Relaxed structures: amorphous SiO2/HfO2 with an oxide layer of 75% Yb and 25% Ca

Each slab has the added oxide between SiO2 below and HfO2 above. Learned potentials melted, quenched and relaxed it. DFT then relaxed only its middle, for up to 12 steps.

A slab (Ca2Hf24O107Si24Yb6), relaxed in r2SCAN:
163
Lattice="10.5 0 0 0 10.5 0 0 0 28" pbc="T T F"
O 8.038 7.598 5.038
O 1.297 8.131 5.124
O 9.515 9.741 5.061
O 1.614 5.299 5.241
O 1.598 0.231 5.288
O 8.597 4.931 5.424
O 2.584 2.646 5.538
O 6.602 9.758 5.517
Si 0.568 9.525 5.621
Si 8.099 9.102 5.668
O 4.185 0.449 5.999
O 0.085 3.268 6.036
Si 1.607 3.85 6.046
Si 8.619 6.443 6.002
Si 1.216 6.733 5.964
Si 2.69 1.112 6.121
O 10.165 6.702 6.404
Si 9.147 3.828 6.499
O 7.977 2.748 6.665
Si 5.559 10.349 6.657
O 0.426 9.484 7.247
O 2.138 6.81 7.299
O 8.351 9.051 7.28
O 6.371 1.012 7.404
O 7.773 6.522 7.375
O 2.039 4.202 7.564
O 2.243 1.185 7.69
O 9.152 0.88 7.865
Si 7.746 1.691 7.861
O 5.19 9.317 7.889
O 9.245 4.48 8.008
Si 9.56 9.828 8.035
Si 2.451 5.575 8.312
O 6.657 4.666 8.634
Si 8.066 5.465 8.555
O 4.051 5.562 8.557
Si 2.476 0.556 9.224
O 7.549 2.452 9.245
Si 5.384 9.895 9.449
Si 5.298 5.066 9.493
O 4.058 0.353 9.564
O 9.635 9.516 9.587
O 1.736 9.627 9.634
O 1.668 5.487 9.709
O 6.779 0.149 9.92
O 8.708 5.97 9.901
O 1.826 1.672 10.235
Ca 10.396 3.986 10.15
O 4.838 3.806 10.409
Si 0.425 9.055 10.444
O 5.375 8.652 10.458
Si 7.474 1.513 10.573
O 5.7 6.162 10.618
O 0.1 7.476 10.695
O 8.973 1.686 11.111
Si 9.207 6.741 11.379
Si 6.132 7.53 11.356
O 7.751 7.568 11.501
O 6.415 2.075 11.637
Si 2.182 2.105 11.804
Si 5.088 2.962 11.772
O 3.783 2.033 11.929
O 0.453 9.6 11.94
O 1.357 3.485 12.045
O 9.801 5.352 11.983
Ca 1.558 5.902 11.959
O 5.484 7.679 12.843
O 1.592 1.108 12.929
Yb 9.884 1.772 13.006
O 5.236 3.808 13.145
O 9.652 7.62 13.124
Si 10.126 9.176 13.309
O 9.051 10.379 13.376
O 5.891 10.206 13.877
O 2.474 5.644 14.027
Si 5.166 8.816 14
O 3.527 8.867 14.196
O 8.283 2.276 14.319
O 0.696 9.358 14.534
Yb 2.404 0.133 14.647
O 3.314 2.774 14.661
Si 4.82 3.458 14.691
O 0.258 2.698 14.755
Hf 1.71 3.996 14.863
Yb 7.629 0.299 15.01
Yb 8.877 6.865 15.155
O 10.476 5.221 15.361
Yb 3.649 6.745 15.401
O 5.509 8.049 15.425
O 8.588 8.904 15.447
O 5.727 2.375 15.483
O 4.884 4.903 15.499
O 7.709 5.128 15.486
Hf 9.018 3.556 15.635
Yb 10.337 9.417 16.634
O 1.84 10.475 16.725
O 9.082 0.673 16.755
O 2.179 4.143 16.815
O 2.161 6.989 16.923
O 6.471 0.074 17.049
O 9.974 7.194 17.031
Hf 6.319 5.261 17.13
O 7.34 7.098 17.135
O 7.516 3.379 17.222
O 10.114 3.732 17.349
Hf 0.606 5.543 17.43
Hf 5.919 8.628 17.411
Hf 5.812 2.037 17.475
O 4.789 6.719 17.616
O 3.951 1.58 17.92
O 4.946 3.884 18.041
O 4.136 9.141 18.21
Hf 2.653 0.135 18.527
Hf 8.391 0.382 18.637
Hf 3.031 3.474 18.558
Hf 3.097 7.343 18.649
O 9.455 9.142 18.627
Hf 8.618 7.281 18.713
Hf 8.772 3.685 18.841
O 7.18 5.344 19.039
O 9.786 5.572 19.006
O 2.083 5.399 19.055
O 1.786 8.837 19.134
O 6.976 8.768 19.123
O 6.856 1.775 19.169
O 1.844 1.931 19.156
O 9.472 1.883 19.183
O 2.979 0.138 20.779
O 8.23 0.138 20.783
O 2.977 3.638 20.781
O 8.229 3.638 20.785
O 2.98 7.138 20.778
O 8.231 7.137 20.784
O 0.451 0.138 20.972
O 5.702 0.138 20.976
O 0.45 3.639 20.976
O 5.699 3.636 20.975
O 0.451 7.139 20.975
O 5.704 7.137 20.975
Hf 1.565 1.889 21.262
Hf 6.817 1.888 21.268
Hf 1.565 5.389 21.262
Hf 6.816 5.386 21.266
Hf 1.567 8.888 21.26
Hf 6.818 8.887 21.265
Hf 4.23 0.136 22.365
Hf 9.482 0.136 22.366
Hf 4.229 3.635 22.366
Hf 9.48 3.637 22.369
Hf 4.23 7.137 22.362
Hf 9.48 7.138 22.368
O 2.934 1.89 22.737
O 8.186 1.89 22.743
O 2.933 5.392 22.736
O 8.184 5.389 22.742
O 2.935 8.891 22.735
O 8.185 8.89 22.741
O 0.128 1.886 22.789
O 5.376 1.887 22.792
O 0.127 5.388 22.79
O 5.375 5.386 22.788
O 0.128 8.888 22.788
O 5.376 8.886 22.788

A slab (Ca2Hf24O107Si24Yb6), relaxed in r2SCAN:
163
Lattice="10.5 0 0 0 10.5 0 0 0 29" pbc="T T F"
O 3.55 8.438 5.216
O 6.117 7.909 5.278
O 8.722 7.001 5.449
O 0.806 8.001 5.411
O 2.307 5.9 5.657
Si 2.321 7.546 5.838
O 5.354 0.035 5.875
O 6.654 5.325 5.919
Si 4.986 8.916 5.903
Si 7.18 6.887 6.008
O 6.625 2.439 6.28
Si 10.06 7.42 6.315
O 7.717 10.283 6.744
Si 6.469 0.862 6.8
O 0.992 3.598 6.851
Si 6.401 3.985 6.861
Si 1.484 5.181 6.906
O 0.138 6.085 7.076
O 4.889 4.062 7.431
O 9.618 8.591 7.367
O 7.299 7.582 7.494
O 2.421 7.739 7.453
O 4.834 8.659 7.509
Si 8.091 9.01 7.731
O 7.447 4.266 8.06
O 2.571 5.163 8.132
Si 1.266 2.675 8.186
O 0.709 1.144 8.299
Si 3.432 8.661 8.303
O 2.777 10.134 8.296
O 6.251 1.048 8.425
O 2.889 2.609 8.377
Si 3.678 4.028 8.497
Si 1.645 0.214 9.284
O 8.047 9.235 9.335
O 0.811 3.512 9.493
Si 7.694 3.916 9.623
O 3.644 8.146 9.777
O 7.695 2.321 9.939
Si 6.372 1.381 9.982
O 4.039 4.467 10.033
O 0.406 9.968 10.083
O 9.09 4.404 10.222
O 2.385 0.971 10.524
O 6.54 4.598 10.517
O 5.213 2.279 10.672
Si 10.323 3.489 10.739
O 6.486 0.029 10.841
Si 7.67 9.427 10.883
Si 5.177 3.861 11.052
O 10.095 1.95 11.166
Si 10.334 0.339 11.342
Ca 3.828 6.724 11.329
O 8.861 10.247 11.721
O 7.421 8.103 11.793
O 0.31 4.357 12.04
Si 2.376 0.937 12.162
O 1.772 6.496 12.193
O 9.645 7.002 12.229
O 0.912 0.207 12.548
O 4.974 4.435 12.522
Si 0.322 5.953 12.536
O 3.525 10.496 12.713
O 2.452 2.403 12.753
Si 8.338 7.562 13.078
O 4.088 7.987 13.203
O 7.299 2.567 13.305
O 6.025 9.956 13.351
Si 4.524 9.508 13.498
Yb 7.624 0.62 13.758
Yb 1.872 3.966 13.921
Yb 6.652 4.334 13.911
O 7.867 6.256 13.961
O 8.656 8.82 14.086
O 0.372 5.665 14.158
Ca 2.115 7.471 14.245
O 3.231 5.347 14.633
O 4.149 9.705 15.129
O 9.891 0.98 15.343
O 9.054 3.674 15.636
O 1.09 3.213 15.734
O 7.451 0.155 15.841
Yb 9.384 5.824 15.777
O 5.875 4.397 15.918
O 10.374 7.816 15.929
Si 10.108 2.491 15.959
O 5.635 7.394 15.964
Hf 9.158 9.571 15.979
Hf 4.349 5.712 16.148
Si 4.501 8.575 16.199
O 3.191 7.582 16.37
O 10.394 2.225 17.62
O 2.947 5.229 17.586
O 0.191 5.629 17.574
O 7.985 5.941 17.643
O 5.146 9.203 17.572
O 10.38 9.734 17.643
O 5.232 2.325 17.697
Yb 1.186 7.721 17.72
O 7.96 8.976 17.67
Yb 6.532 0.595 17.778
O 7.782 2.394 17.841
O 2.448 9.541 17.903
O 2.465 2.231 17.976
Hf 6.42 3.909 18.002
O 5.415 5.79 18.01
Hf 1.346 3.975 18.064
Hf 6.558 7.486 18.159
Hf 1.269 0.617 18.325
Hf 3.988 2.219 19.335
Hf 9.233 5.786 19.282
O 10.22 7.595 19.307
O 4.993 0.457 19.447
Hf 9.06 2.319 19.353
Hf 3.893 5.768 19.415
Hf 3.852 9.291 19.363
Hf 9.145 9.344 19.36
O 10.305 3.993 19.456
O 5.065 7.625 19.55
O 5.037 3.967 19.576
O 7.783 0.473 19.68
O 10.311 0.626 19.705
O 7.764 4.125 19.729
O 2.536 7.424 19.66
O 2.457 4.134 19.798
O 7.745 7.513 19.803
O 2.517 0.543 19.897
O 3.641 2.295 21.446
O 8.89 2.292 21.444
O 3.642 5.784 21.444
O 8.891 5.789 21.444
O 3.645 9.285 21.44
O 8.897 9.287 21.444
O 1.111 2.288 21.635
O 6.362 2.289 21.638
O 1.113 5.786 21.635
O 6.363 5.787 21.64
O 1.117 9.288 21.642
O 6.368 9.286 21.632
Hf 2.228 0.539 21.925
Hf 7.48 0.539 21.92
Hf 2.232 4.038 21.927
Hf 7.481 4.038 21.927
Hf 2.232 7.536 21.922
Hf 7.483 7.537 21.926
Hf 4.894 2.287 23.031
Hf 10.143 2.288 23.029
Hf 4.894 5.785 23.032
Hf 10.145 5.787 23.029
Hf 4.896 9.285 23.024
Hf 10.144 9.286 23.031
O 3.597 0.54 23.396
O 6.038 0.534 23.445
O 8.845 0.541 23.397
O 3.598 4.045 23.405
O 8.849 4.045 23.402
O 3.601 7.538 23.395
O 8.851 7.539 23.401
O 0.788 0.539 23.454
O 0.792 4.035 23.452
O 6.042 4.034 23.456
O 0.793 7.535 23.452
O 6.043 7.539 23.453

A slab (Ca2Hf24O107Si24Yb6), relaxed in r2SCAN:
163
Lattice="10.5 0 0 0 10.5 0 0 0 29" pbc="T T F"
O 10.174 3.996 5.229
O 0.719 6.55 5.297
O 10.313 9.225 5.389
O 7.575 3.194 5.531
O 9.475 1.37 5.62
O 2.319 4.42 5.607
O 6.128 1.006 5.707
Si 9.132 2.937 5.937
O 4.923 3.544 5.881
Si 0.816 5 5.861
Si 0.765 8.012 6
O 4.152 6.164 6.149
O 2.261 8.677 6.06
Si 6.217 2.586 6.208
Si 10.264 0.127 6.274
O 5.412 8.695 6.283
Si 3.755 4.588 6.38
O 3.888 0.28 6.46
O 1.303 0.606 6.49
Si 5.433 10.312 6.601
Si 2.505 10.096 6.862
Si 4.936 7.294 7.026
O 9.269 3.171 7.541
O 0.504 5.069 7.459
O 6.242 6.45 7.473
O 0.287 7.834 7.545
O 9.679 10.195 7.737
O 6.409 2.52 7.833
O 3.454 4.271 7.944
O 8.171 8.088 7.894
O 6.099 10.469 8.084
Si 9.75 4.507 8.326
O 4.032 7.667 8.33
Si 9.619 8.668 8.294
O 8.523 5.543 8.453
Si 7.463 6.754 8.466
O 2.544 9.824 8.455
Si 6.594 1.3 8.894
Si 3.289 8.678 9.289
Si 3.038 3.905 9.439
O 1.937 2.679 9.52
O 7.914 1.082 9.781
O 10.097 4.052 9.832
O 6.808 7.008 9.919
O 5.469 1.409 10.033
O 2.235 7.767 10.056
O 2.05 4.946 10.212
O 4.285 9.358 10.394
O 4.245 3.609 10.52
Si 1.002 3.668 10.521
Si 9.648 9.062 10.638
O 9.876 0.179 11.012
Si 4.797 2.246 11.193
Si 8.507 1.056 11.306
O 0.16 8.148 11.484
O 8.288 8.64 11.463
Si 1.726 7.945 11.562
Yb 6.063 7.873 11.734
O 3.573 1.252 11.753
Si 3.801 10.089 11.832
O 8.405 2.565 11.914
O 0.967 3.172 12.014
O 2.388 9.333 12.158
O 2.01 6.633 12.411
O 5.761 2.536 12.452
O 7.843 0.24 12.581
O 5.016 9.68 12.749
Si 7.261 3.05 13.046
O 4.626 6.81 13.034
Si 8.28 9.183 13.09
O 7.084 4.608 13.288
Yb 2.486 2.958 13.441
Si 3.109 6.401 13.577
O 7.082 8.261 13.592
O 3.36 4.837 13.945
O 9.621 9.374 13.929
O 7.549 2.205 14.407
Ca 9.638 1.206 14.5
Yb 5.543 5.21 14.595
O 3.733 1.768 14.811
O 2.631 7.317 14.796
O 1.093 2.345 14.855
Ca 4.616 8.693 14.857
O 2.58 9.991 15.043
Yb 0.859 8.518 15.327
Yb 5.807 1.658 15.559
O 5.269 6.777 15.938
Hf 2.149 1.133 16.036
O 5.363 3.643 15.973
O 10.219 6.869 15.974
O 0.265 0.034 16.09
O 5.541 10.128 16.217
O 1.022 8.501 17.584
O 3.561 1.292 17.654
O 6.177 1.589 17.736
O 9.04 1.591 17.827
O 1.084 1.771 17.754
O 8.937 4.927 17.835
O 0.892 4.976 17.812
O 3.548 5.14 17.815
Hf 4.739 6.835 17.811
O 3.636 8.626 17.778
Hf 10.172 6.707 17.913
O 9.019 8.665 17.864
Hf 10.246 10.316 18.039
Yb 5.039 3.525 18.124
Hf 5.066 10.191 18.142
Hf 10.302 3.323 18.253
O 6.115 5.46 18.398
O 6.088 8.252 18.424
Hf 7.59 1.578 19.287
Hf 2.271 5.1 19.345
Hf 2.304 8.524 19.297
Hf 2.41 1.567 19.37
Hf 7.7 4.944 19.396
Hf 7.738 8.696 19.384
O 1.219 10.313 19.424
O 1.09 6.842 19.488
O 6.557 3.272 19.61
O 6.527 10.383 19.568
O 1.18 3.306 19.707
O 8.694 6.807 19.741
O 3.671 3.255 19.784
O 9.031 3.287 19.844
O 3.656 6.845 19.799
O 3.721 10.333 19.83
O 9.008 10.363 19.818
O 2.539 1.569 21.466
O 7.79 1.571 21.47
O 2.53 5.055 21.469
O 7.78 5.055 21.47
O 2.538 8.559 21.468
O 7.79 8.559 21.468
O 5.064 1.564 21.663
O 10.313 1.561 21.66
O 5.056 5.063 21.669
O 10.307 5.057 21.665
O 5.06 8.56 21.664
O 10.314 8.556 21.657
Hf 3.943 3.312 21.955
Hf 9.19 3.308 21.956
Hf 3.943 6.811 21.956
Hf 9.195 6.807 21.953
Hf 3.949 10.314 21.952
Hf 9.2 10.308 21.951
Hf 1.281 1.56 23.048
Hf 1.28 8.556 23.048
Hf 6.532 1.563 23.053
Hf 1.276 5.056 23.052
Hf 6.527 5.061 23.056
Hf 6.53 8.56 23.05
O 2.567 3.309 23.426
O 7.817 3.312 23.431
O 2.568 6.809 23.423
O 7.82 6.809 23.421
O 2.571 10.312 23.417
O 7.823 10.313 23.417
O 0.126 3.307 23.482
O 5.376 3.312 23.485
O 0.129 6.809 23.481
O 5.378 6.815 23.486
O 0.132 10.306 23.475
O 5.383 10.312 23.478

A slab (Ca2Hf24O107Si24Yb6), relaxed in r2SCAN:
163
Lattice="10.5 0 0 0 10.5 0 0 0 29" pbc="T T F"
O 3.506 0.895 5.236
O 6.03 0.002 5.363
O 0.724 1.404 5.386
O 8.492 1.073 5.464
O 3.828 8.836 5.675
Si 4.524 10.298 5.899
Si 2.151 1.126 6.119
Si 9.848 1.529 6.243
O 1.508 7.546 6.236
Si 7.138 0.727 6.309
O 4.62 3.964 6.348
O 7.426 4.479 6.292
O 1.972 4.996 6.445
O 9.909 5.659 6.526
O 9.697 3.078 6.65
Si 2.565 8.672 6.719
O 1.912 10.171 6.841
O 6.497 2.115 6.879
Si 0.924 6.165 6.91
O 2.488 2.455 7.015
Si 6.124 3.7 6.951
Si 3.104 3.962 7.015
Si 8.919 4.444 6.998
O 4.598 0.019 7.537
O 7.571 10.186 7.492
O 9.974 0.565 7.556
O 3.237 8.404 8.194
Si 8.942 10.105 8.375
O 6.092 4.233 8.494
O 3.309 4.565 8.48
O 0.801 6.593 8.479
O 8.658 4.427 8.617
O 9.435 8.549 8.609
Si 4.135 9.627 8.822
O 7.031 6.593 9.166
Si 7.317 4.99 9.32
O 5.376 8.771 9.444
O 8.654 0.37 9.775
O 6.132 1.306 9.892
Si 0.708 5.836 9.941
Si 3.398 5.211 9.985
Si 5.829 7.313 10.007
O 1.056 9.115 9.971
O 3.341 10.45 9.984
O 0.416 4.308 10.144
O 4.697 6.172 10.105
Si 10.103 8.392 10.179
O 2.212 6.194 10.488
O 10.146 6.851 10.643
Si 7.408 0.846 10.707
Yb 4.372 2.07 10.662
O 3.348 3.93 10.948
O 7.62 4.67 10.872
Si 1.992 9.984 10.93
O 1.443 0.926 11.41
O 6.372 7.61 11.488
O 9.51 9.122 11.517
O 8.031 2.117 11.614
Ca 0.107 2.787 11.614
O 5.615 3.449 11.806
O 7.005 10.222 11.802
Si 7.191 3.582 11.999
O 2.442 9.27 12.327
Si 6.646 8.806 12.517
O 4.081 1.674 12.642
Yb 3.914 3.9 13.165
Si 9.393 9 13.163
O 1.829 3.035 13.325
Yb 2.496 0.746 13.359
O 7.902 8.383 13.444
O 5.314 9.036 13.405
O 7.592 3.728 13.525
O 0.08 8.117 13.765
O 3.023 5.795 13.938
O 9.365 10.47 13.909
Yb 2.067 7.67 13.982
Yb 7.941 1.765 14.282
O 9.986 2.6 14.441
Si 1.037 2.848 14.744
O 6.252 0.551 14.912
Si 5.352 9.741 14.884
O 3.725 10.27 15.03
O 1.513 1.316 15.195
O 4.422 3.903 15.227
Yb 10.169 0.351 15.934
O 1.555 3.84 15.908
Hf 3.125 5.24 15.944
O 5.422 8.561 15.95
O 1.949 7.014 16.021
O 1.509 9.563 16.138
O 8.355 1.658 16.352
Si 2.877 10.368 16.438
Ca 5.17 2.793 17.11
O 3.048 1.237 17.31
O 4.112 6.367 17.352
O 3.484 9.33 17.637
O 0.105 1.521 17.704
O 10.188 6.872 17.74
Hf 1.325 7.992 17.666
O 10.047 9.408 17.66
O 7.075 3.889 17.759
O 3.289 4.021 17.763
O 7.007 6.77 17.753
Hf 8.752 2.832 17.946
O 10.402 4.046 17.872
Hf 5.334 7.955 17.89
O 7.002 9.328 17.916
Hf 1.635 2.879 18.115
Hf 8.559 7.969 18.302
O 5.22 1.22 18.899
O 1.827 6.54 19.031
O 8.513 1.293 19.226
Hf 3.486 0.192 19.277
Hf 10.453 0.171 19.293
Hf 6.899 5.295 19.261
Hf 3.626 5.422 19.26
Hf 10.425 5.467 19.298
Hf 6.84 0.146 19.354
O 1.792 1.373 19.541
O 5.222 6.641 19.549
O 1.553 9.311 19.509
O 5.184 4.109 19.746
O 8.649 6.543 19.687
O 5.098 9.304 19.727
O 8.699 4.045 19.762
O 1.633 4.081 19.763
O 8.734 9.322 19.83
O 3.409 5.217 21.384
O 6.914 5.216 21.38
O 10.424 5.216 21.384
O 3.418 10.466 21.392
O 6.921 10.467 21.393
O 10.423 10.468 21.387
O 3.421 2.69 21.584
O 6.925 2.691 21.581
O 10.423 2.69 21.586
O 3.417 7.941 21.585
O 6.918 7.94 21.576
O 10.417 7.942 21.579
Hf 1.671 3.808 21.872
Hf 5.171 3.806 21.866
Hf 8.674 3.805 21.868
Hf 1.667 9.058 21.872
Hf 5.168 9.058 21.875
Hf 8.669 9.058 21.871
Hf 3.422 1.221 22.975
Hf 6.924 1.223 22.975
Hf 10.423 1.219 22.976
Hf 3.414 6.468 22.969
Hf 6.916 6.471 22.964
Hf 10.417 6.472 22.969
O 1.668 5.178 23.346
O 5.164 5.177 23.334
O 8.668 5.18 23.335
O 1.67 10.427 23.347
O 5.171 10.428 23.348
O 8.676 10.427 23.345
O 1.674 2.37 23.402
O 5.175 2.37 23.395
O 8.672 2.371 23.402
O 1.663 7.62 23.399
O 5.169 7.618 23.397
O 8.664 7.62 23.396

A slab (Ca2Hf24O107Si24Yb6), relaxed in r2SCAN:
163
Lattice="10.5 0 0 0 10.5 0 0 0 29" pbc="T T F"
O 4.682 3.587 5.302
O 3.889 1.062 5.386
O 7.399 4.626 5.414
O 5.248 6.187 5.38
O 4.439 8.883 5.476
O 2.062 2.992 5.739
O 0.279 1.008 5.819
Si 5.783 4.693 5.798
Si 3.622 2.554 6.025
O 9.86 3.636 5.99
O 9.553 6.292 6.148
O 8.658 9.953 6.075
Si 5.192 7.603 6.174
Si 4.602 10.347 6.184
Si 0.587 2.57 6.311
Si 8.778 4.847 6.315
O 6.201 0.14 6.351
O 6.732 8.081 6.451
O 0.325 8.695 6.586
Si 10.162 10.208 6.616
Si 7.301 9.563 6.854
Si 10.303 7.266 7.24
O 5.727 4.439 7.39
O 4.367 7.405 7.545
O 3.867 2.398 7.645
O 4.069 10.345 7.729
O 0.714 2.523 7.927
O 8.222 4.952 7.861
O 1.017 6.368 7.856
O 10.142 0.188 8.17
Si 6.739 4.906 8.548
O 9.318 7.638 8.484
O 7.586 9.566 8.456
Si 4.22 1.172 8.671
Si 10.347 1.604 8.938
Si 4.479 6.776 9.018
O 8.957 2.452 9.107
O 5.96 6.146 9.233
O 5.684 1.227 9.335
O 3.221 5.787 9.319
Si 1.656 6.454 9.358
Si 8.556 8.656 9.447
O 3.086 1.271 9.833
O 6.875 3.909 9.804
O 1.948 8.036 9.814
O 4.475 7.911 10.184
O 9.826 9.308 10.173
Si 8.121 3.028 10.357
O 0.119 1.153 10.53
O 0.808 5.718 10.452
O 7.73 8.06 10.717
Si 6.087 1.031 10.909
Si 3.094 8.363 10.954
O 7.424 1.858 11.213
O 6.293 10.02 11.311
Si 3.317 0.986 11.427
O 8.981 3.895 11.406
Si 10.138 10.287 11.401
O 3.264 9.865 11.531
O 4.813 1.566 11.749
Ca 4.192 5.345 11.857
Si 7.424 9.078 12.003
O 2.895 7.286 12.146
O 8.725 10.087 12.304
O 2.414 1.845 12.434
Yb 0.662 6.432 12.429
O 0.716 9.69 12.427
Si 9.293 3.745 12.991
O 2.528 4.532 13.043
O 9.329 7.337 13.214
O 9.734 2.211 13.348
O 6.783 8.39 13.287
O 10.48 4.725 13.418
Si 2.711 3.004 13.579
O 5.282 5.879 13.695
O 8.004 4.243 13.881
Yb 7.388 6.483 13.948
Yb 10.404 8.888 14.185
O 4.097 2.921 14.363
O 1.315 7.288 14.366
Ca 3.613 7.466 14.366
Si 0.05 1.927 14.744
O 1.489 2.738 14.662
O 0.044 0.386 15.197
Yb 1.162 5.151 15.316
Yb 4.906 4.541 15.459
O 3.202 5.784 15.813
O 9.822 2.768 15.925
O 6.816 5.646 15.876
Hf 8.302 4.116 15.986
O 9.736 5.681 15.967
O 7.198 2.634 16.683
O 4.84 7.442 17.534
Yb 10.241 0.907 17.576
O 1.51 2.198 17.594
O 4.659 2.259 17.594
O 1.303 4.889 17.557
O 4.871 4.927 17.645
O 1.285 7.361 17.594
O 8.294 7.497 17.597
O 1.531 10.128 17.611
O 4.808 10.26 17.593
O 8.177 10.47 17.585
Hf 6.419 1.062 17.838
O 8.284 4.912 17.852
Hf 3.076 6.277 17.908
Hf 6.561 6.343 17.973
Hf 10.029 6.305 17.972
Hf 3.071 1.034 18.088
O 9.877 2.545 18.966
Hf 1.271 3.568 19.085
Hf 1.304 8.847 19.127
Hf 4.827 8.887 19.114
Hf 8.313 9.011 19.082
Hf 4.768 3.606 19.166
O 6.587 2.46 19.314
Hf 8.252 3.585 19.314
O 3.087 7.771 19.316
O 6.568 7.817 19.372
O 10.025 7.804 19.358
O 3.045 2.492 19.53
O 3.059 5.017 19.531
O 10.085 10.277 19.516
O 10.105 5.025 19.615
O 6.51 5.051 19.625
O 3.115 10.272 19.647
O 6.523 10.323 19.572
O 1.318 9.141 21.249
O 8.314 9.143 21.249
O 1.309 3.891 21.253
O 4.807 3.891 21.252
O 8.303 3.893 21.255
O 4.819 9.14 21.253
O 1.311 1.17 21.442
O 4.812 1.169 21.449
O 8.311 1.173 21.446
O 1.312 6.419 21.447
O 4.814 6.42 21.449
O 8.313 6.42 21.448
Hf 3.061 0.056 21.732
Hf 6.562 0.056 21.735
Hf 10.061 0.058 21.728
Hf 3.062 5.307 21.733
Hf 6.561 5.305 21.737
Hf 10.061 5.307 21.735
Hf 1.309 2.642 22.836
Hf 4.808 2.644 22.838
Hf 8.308 2.643 22.839
Hf 1.315 7.894 22.834
Hf 4.816 7.893 22.839
Hf 8.315 7.893 22.836
O 3.057 3.941 23.21
O 6.552 3.938 23.213
O 10.054 3.938 23.209
O 3.066 9.192 23.21
O 6.567 9.19 23.212
O 10.064 9.189 23.201
O 3.056 1.498 23.258
O 6.56 1.496 23.263
O 10.061 1.495 23.259
O 3.064 6.75 23.258
O 6.566 6.746 23.264
O 10.065 6.747 23.263

A slab (Ca2Hf24O107Si24Yb6), relaxed in r2SCAN:
163
Lattice="10.5 0 0 0 10.5 0 0 0 29" pbc="T T F"
O 6.951 3.549 5.313
O 6.337 0.711 5.383
O 8.089 6.135 5.639
O 4.456 2.57 5.684
O 9.718 8.455 5.696
Si 6.037 2.273 5.825
O 1.895 8.942 5.847
O 7.079 8.586 5.865
O 0.237 0.528 5.99
Si 8.378 7.651 6.231
O 2.039 2.406 6.32
Si 7.242 4.876 6.286
Si 0.393 9.435 6.289
Si 6.135 9.835 6.305
O 3.613 6.975 6.375
O 4.548 9.423 6.355
O 5.799 5.492 6.679
Si 3.227 8.515 6.702
O 9.952 2.892 6.811
Si 0.662 1.818 6.896
Si 3.451 2.865 6.939
O 3.433 4.455 7.222
Si 4.321 5.8 7.245
O 6.229 2.314 7.422
O 8.01 4.345 7.63
O 8.595 7.397 7.818
O 6.647 10.227 7.802
O 0.296 9.447 7.902
Si 8.977 3.139 8.094
O 2.76 8.645 8.276
Si 6.831 1.205 8.423
O 3.767 2.085 8.357
O 0.946 1.65 8.507
O 8.358 1.677 8.525
O 4.397 6.359 8.742
Si 1.286 8.733 8.964
O 0.512 7.299 9.14
Si 9.363 7.445 9.211
O 9.907 3.561 9.37
Si 4.299 1.287 9.697
Si 0.782 2.741 9.707
O 2.038 3.793 9.673
O 5.938 1.322 9.756
O 9.007 8.872 9.945
O 3.669 10.399 10.051
O 8.919 6.298 10.289
Si 4.346 6.316 10.351
O 1.005 9.4 10.493
O 4.483 4.69 10.585
Si 3.222 3.724 10.793
O 2.727 6.616 10.82
O 3.776 2.231 10.987
O 0.826 2.006 11.137
O 5.32 7.163 11.248
Si 9.964 9.283 11.2
Si 9.441 6.4 11.813
Ca 2.532 0.314 11.85
Si 1.986 5.84 12.002
O 9.53 0.034 12.05
O 2.464 4.292 12.134
O 0.338 5.577 12.094
O 9.864 7.935 12.175
O 8.497 3.207 12.417
Yb 10.025 1.898 12.78
O 8.285 5.85 12.83
Ca 6.038 7.955 13.111
Si 8.126 4.322 13.478
O 2.274 6.437 13.479
O 3.835 1.057 13.817
O 1.361 9.846 13.822
O 1.419 2.454 14.06
O 6.617 4.073 14.072
O 4.02 8.647 14.071
O 3.763 3.741 14.343
Si 3.013 2.258 14.477
Hf 2.154 8.227 14.49
O 6.736 9.949 14.492
O 9.387 4.278 14.614
Yb 0.989 4.922 14.575
Si 5.229 4.277 14.92
O 5.164 5.938 15.021
O 9.361 1.593 15.082
O 0.505 6.957 15.211
Yb 4.764 10.212 15.367
O 7.583 7.003 15.492
Yb 0.804 0.375 15.643
Hf 7.977 0.234 15.794
O 9.547 9.524 15.794
O 2.826 1.726 16.043
Si 6.093 6.784 16.096
O 5.189 3.465 16.31
Hf 9.44 7.513 16.292
O 2.228 9.087 16.347
Hf 9.43 3.294 16.526
O 5.482 8.236 16.508
O 1.015 4.109 16.565
O 6.169 0.763 16.666
O 7.61 3.907 16.787
O 9.513 5.714 17.183
O 0.569 1.675 17.423
O 8.408 1.642 17.528
O 5.994 5.881 17.454
Hf 6.376 2.539 17.601
Hf 2.389 2.976 17.67
O 0.203 8.339 17.868
O 7.859 8.51 17.915
O 4.128 9.744 18.127
O 3.196 4.723 18.2
O 4.182 2.135 18.436
Hf 2.339 8.582 18.396
Yb 7.877 5.304 18.622
Hf 5.844 8.576 18.554
O 9.401 3.665 18.749
O 4.054 7.368 18.772
Yb 0.45 5.338 18.856
Hf 9.983 1.75 19.087
Hf 4.75 5.538 19.052
O 6.406 3.707 19.32
Hf 9.358 8.55 19.305
O 1.372 3.165 19.445
O 1.62 6.999 19.524
O 2.104 10.319 19.5
O 6.119 10.389 19.521
O 9.296 0.002 19.557
Hf 4.144 0.616 19.551
O 9.257 6.598 19.589
O 6.472 6.855 19.599
O 0.087 1.632 21.117
O 5.335 1.633 21.123
O 0.087 5.133 21.118
O 5.336 5.132 21.124
O 0.087 8.632 21.119
O 5.337 8.632 21.123
O 2.614 1.627 21.319
O 7.862 1.628 21.319
O 2.614 5.128 21.317
O 7.863 5.129 21.318
O 2.615 8.628 21.315
O 7.865 8.627 21.319
Hf 1.502 3.378 21.602
Hf 6.75 3.378 21.607
Hf 1.501 6.878 21.601
Hf 6.751 6.878 21.607
Hf 1.502 10.378 21.602
Hf 6.751 10.377 21.608
Hf 4.087 1.626 22.708
Hf 9.339 1.627 22.703
Hf 4.086 5.127 22.707
Hf 9.338 5.127 22.704
Hf 4.087 8.626 22.706
Hf 9.339 8.626 22.705
O 0.134 3.379 23.074
O 2.942 3.378 23.13
O 5.383 3.379 23.081
O 8.194 3.378 23.13
O 0.135 6.88 23.076
O 2.941 6.877 23.129
O 5.382 6.88 23.081
O 8.193 6.877 23.132
O 0.134 10.381 23.075
O 2.942 10.377 23.13
O 5.383 10.379 23.08
O 8.194 10.377 23.131
